Relaxed crystal structures

ScNi5P2 (Immm), relaxed in r2SCAN:
{"group": "Immm", "cell": {"a": 3.555, "b": 6.402, "c": 8.528}, "sites": [["Sc", "2a", 0, 0, 0], ["Ni", "2d", 0.5, 0, 0.5], ["Ni", "8l", 0, 0.1911, 0.3496], ["P", "4j", 0.5, 0, 0.2468]]}

Pr2Pd3P4 (P-4m2), relaxed in r2SCAN:
{"group": "P-4m2", "cell": {"a": 4.143, "c": 9.748}, "sites": [["Pr", "2g", 0, 0.5, 0.2635], ["Pd", "1a", 0, 0, 0], ["Pd", "1b", 0.5, 0.5, 0], ["Pd", "1c", 0.5, 0.5, 0.5], ["P", "2g", 0, 0.5, 0.6343], ["P", "2g", 0, 0.5, 0.8633]]}

Pr2Pd3P4 (C222), relaxed in r2SCAN:
{"group": "C222", "cell": {"a": 5.831, "b": 9.821, "c": 5.826}, "sites": [["Pr", "4k", 0.25, 0.25, 0.2431], ["Pd", "2b", 0, 0.5, 0], ["Pd", "2c", 0.5, 0, 0.5], ["Pd", "2d", 0, 0, 0.5], ["P", "8l", 0.2405, 0.1357, 0.7558]]}

PrPd2P2 (I4/mmm), relaxed in r2SCAN:
{"group": "I4/mmm", "cell": {"a": 4.179, "c": 9.92}, "sites": [["Pr", "2a", 0, 0, 0], ["Pd", "4d", 0, 0.5, 0.25], ["P", "4e", 0, 0, 0.3865]]}

YNiP2 (Pnma), relaxed in r2SCAN:
{"group": "Pnma", "cell": {"a": 18.894, "b": 3.719, "c": 3.765}, "sites": [["Y", "4c", 0.1189, 0.25, 0.713], ["Ni", "4c", 0.2499, 0.25, 0.2154], ["P", "4c", 0.3161, 0.25, 0.7145], ["P", "4c", 0.0019, 0.25, 0.1894]]}

YNiP2 (Pnma), no spin, relaxed in r2SCAN:
{"group": "Pnma", "cell": {"a": 18.88, "b": 3.726, "c": 3.761}, "sites": [["Y", "4c", 0.1187, 0.25, 0.7142], ["Ni", "4c", 0.25, 0.25, 0.2166], ["P", "4c", 0.3161, 0.25, 0.7155], ["P", "4c", 0.0017, 0.25, 0.19]]}
